Relaxed structures from a DFT study of these cases:
- W in place of one Al atom in the top plane of the Al/Ni-terminated NiAl(110) surface
- W in place of one Al atom 2.1 Å below the Al/Ni-terminated NiAl(110) surface
- W in place of one Al atom 4.2 Å below the Al/Ni-terminated NiAl(110) surface

They can include metastable forms, forms that only their symmetry keeps from distorting, and reference structures, such as a clean host or a free molecule. Many lattices were held, and may come from another functional. Learned potentials proposed many of the starting structures, and made any amorphous part.

A slab (35 Al, 36 Ni and 1 W atoms), relaxed in rev-vdW-DF2 with the first 24 atoms held:
72
Lattice="8.6358 0 0 -2.8786 8.1419 0 0 0 23.7" pbc="T T F"
Ni 0 0 5.5
Al 6.237 0.678 5.5
Ni 3.838 1.357 5.5
Al 1.439 2.035 5.5
Ni -0.96 2.714 5.5
Al 5.277 3.392 5.5
Ni 2.879 4.071 5.5
Al 0.48 4.75 5.5
Ni -1.919 5.428 5.5
Al 4.318 6.106 5.5
Ni 1.919 6.785 5.5
Al -0.48 7.463 5.5
Al 4.318 0 7.535
Ni 1.919 0.678 7.535
Al -0.48 1.357 7.535
Ni 5.757 2.035 7.535
Al 3.358 2.714 7.535
Ni 0.959 3.392 7.535
Al -1.439 4.071 7.535
Ni 4.798 4.75 7.535
Al 2.399 5.428 7.535
Ni 0 6.106 7.535
Al -2.399 6.785 7.535
Ni 3.838 7.463 7.535
Ni 0.003 0.002 9.56
Al 6.233 0.678 9.568
Ni 3.838 1.357 9.578
Al 1.443 2.036 9.568
Ni 7.673 2.711 9.56
Al 5.276 3.389 9.569
Ni 2.885 4.07 9.559
Al 0.479 4.747 9.564
Ni -1.919 5.428 9.56
Al 4.319 6.109 9.564
Ni 1.913 6.785 9.559
Al -0.479 7.467 9.569
Ni 1.919 0.683 11.616
Al -0.479 1.356 11.597
Ni 5.758 2.031 11.616
Al 3.359 2.716 11.614
Ni 0.953 3.393 11.594
Al 7.192 4.07 11.599
Ni 4.798 4.757 11.595
Al 2.399 5.428 11.589
Ni 0 6.099 11.595
Al -2.394 6.786 11.599
Ni 3.845 7.462 11.594
Al 1.439 8.14 11.615
Ni 0.011 0.018 13.626
Al 6.229 0.662 13.643
Al 1.447 2.052 13.643
Ni 7.666 2.696 13.626
Al 5.268 3.399 13.639
Al 0.457 4.737 13.633
Ni -1.919 5.427 13.622
Al 4.341 6.118 13.634
Al -0.47 7.456 13.64
Ni 3.838 1.357 13.666
Ni 2.858 4.125 13.659
Ni 1.94 6.73 13.659
Ni 1.925 0.676 15.561
Ni 5.752 2.037 15.561
Ni 0.946 3.411 15.593
Ni 4.797 4.771 15.593
Ni 0.001 6.084 15.593
Ni 3.852 7.445 15.593
W 2.399 5.428 15.717
Al -0.48 1.357 15.765
Al 3.345 2.738 15.804
Al -1.434 4.069 15.769
Al 6.231 6.787 15.77
Al 1.452 8.117 15.804

A slab (35 Al, 36 Ni and 1 W atoms), relaxed in rev-vdW-DF2 with the first 24 atoms held:
72
Lattice="8.6358 0 0 -2.8786 8.1419 0 0 0 23.7" pbc="T T F"
Ni 0 0 5.5
Al 6.237 0.678 5.5
Ni 3.838 1.357 5.5
Al 1.439 2.035 5.5
Ni -0.96 2.714 5.5
Al 5.277 3.392 5.5
Ni 2.879 4.071 5.5
Al 0.48 4.75 5.5
Ni -1.919 5.428 5.5
Al 4.318 6.106 5.5
Ni 1.919 6.785 5.5
Al -0.48 7.463 5.5
Al 4.318 0 7.535
Ni 1.919 0.678 7.535
Al -0.48 1.357 7.535
Ni 5.757 2.035 7.535
Al 3.358 2.714 7.535
Ni 0.959 3.392 7.535
Al -1.439 4.071 7.535
Ni 4.798 4.75 7.535
Al 2.399 5.428 7.535
Ni 0 6.106 7.535
Al -2.399 6.785 7.535
Ni 3.838 7.463 7.535
Ni 0.003 0.001 9.56
Al 6.236 0.677 9.57
Ni 3.833 1.354 9.558
Al 1.442 2.037 9.565
Ni -0.957 2.713 9.56
Al 5.277 3.392 9.58
Ni 2.876 4.072 9.56
Al 0.477 4.748 9.565
Ni -1.913 5.431 9.558
Al 4.319 6.108 9.57
Ni 1.916 6.784 9.56
Al -0.48 7.463 9.563
Ni 1.916 0.675 11.594
Al -0.478 1.354 11.601
Ni 5.759 2.025 11.633
Al 3.363 2.716 11.604
Ni 0.96 3.393 11.587
Al 7.192 4.069 11.604
Ni 4.797 4.76 11.633
Al 2.398 5.432 11.601
Ni 0.004 6.11 11.594
Al -2.401 6.789 11.601
Ni 3.839 7.463 11.608
Al 1.442 8.138 11.601
Ni 0.015 0.005 13.636
Ni 3.847 1.344 13.63
Al 1.448 2.032 13.638
Ni -0.953 2.702 13.637
Ni 2.875 4.083 13.636
Al 0.473 4.753 13.638
Ni 6.71 5.441 13.63
Ni 1.907 6.781 13.637
Al -0.479 7.464 13.643
Al 6.249 0.651 13.66
W 5.278 3.393 13.719
Al 4.308 6.135 13.66
Ni 1.921 0.676 15.578
Ni 5.78 1.99 15.617
Ni 0.961 3.393 15.569
Ni 4.777 4.795 15.617
Ni 0.001 6.109 15.579
Ni 3.839 7.464 15.62
Al -0.464 1.349 15.802
Al 3.341 2.7 15.772
Al -1.42 4.086 15.773
Al 2.385 5.437 15.802
Al -2.396 6.79 15.799
Al 1.438 8.137 15.799

A slab (35 Al, 36 Ni and 1 W atoms), relaxed in rev-vdW-DF2 with the first 24 atoms held:
72
Lattice="8.6358 0 0 -2.8786 8.1419 0 0 0 23.7" pbc="T T F"
Ni 0 0 5.5
Al 6.237 0.678 5.5
Ni 3.838 1.357 5.5
Al 1.439 2.035 5.5
Ni -0.96 2.714 5.5
Al 5.277 3.392 5.5
Ni 2.879 4.071 5.5
Al 0.48 4.75 5.5
Ni -1.919 5.428 5.5
Al 4.318 6.106 5.5
Ni 1.919 6.785 5.5
Al -0.48 7.463 5.5
Al 4.318 0 7.535
Ni 1.919 0.678 7.535
Al -0.48 1.357 7.535
Ni 5.757 2.035 7.535
Al 3.358 2.714 7.535
Ni 0.959 3.392 7.535
Al -1.439 4.071 7.535
Ni 4.798 4.75 7.535
Al 2.399 5.428 7.535
Ni 0 6.106 7.535
Al -2.399 6.785 7.535
Ni 3.838 7.463 7.535
Al 6.235 0.678 9.575
Ni 3.829 1.36 9.573
Al 1.433 2.037 9.574
Ni -0.96 2.714 9.557
Al 5.284 3.391 9.574
Ni 2.887 4.067 9.573
Al 0.481 4.75 9.575
Ni -1.916 5.433 9.562
Al 4.315 6.108 9.575
Ni 1.919 6.785 9.569
Al -0.477 7.461 9.575
Ni 5.753 8.136 9.562
Ni 1.906 0.672 11.63
Al 8.156 1.353 11.613
Ni 5.767 2.038 11.635
W 3.358 2.714 11.646
Ni 0.949 3.39 11.635
Al -1.439 4.075 11.613
Ni 4.811 4.756 11.63
Al 2.394 5.439 11.617
Ni -0.006 6.106 11.625
Al -2.399 6.785 11.615
Ni 3.844 7.464 11.625
Al 1.443 8.13 11.617
Ni -0.959 2.714 13.64
Al 6.242 0.674 13.675
Ni 3.84 1.355 13.669
Al 1.431 2.033 13.689
Al 5.286 3.395 13.689
Ni 2.877 4.073 13.669
Al 0.475 4.754 13.675
Ni -1.919 5.435 13.65
Al 4.315 6.112 13.672
Ni 1.919 6.785 13.651
Al -0.477 7.458 13.672
Ni 5.757 8.135 13.65
Ni 1.921 0.665 15.61
Ni 5.759 2.025 15.612
Ni 0.958 3.403 15.611
Ni 4.796 4.763 15.61
Ni -0.007 6.106 15.606
Ni 3.846 7.463 15.606
Al -0.479 1.364 15.794
Al 3.358 2.714 15.817
Al 7.197 4.063 15.794
Al 2.395 5.445 15.827
Al -2.398 6.785 15.811
Al 1.443 8.124 15.827
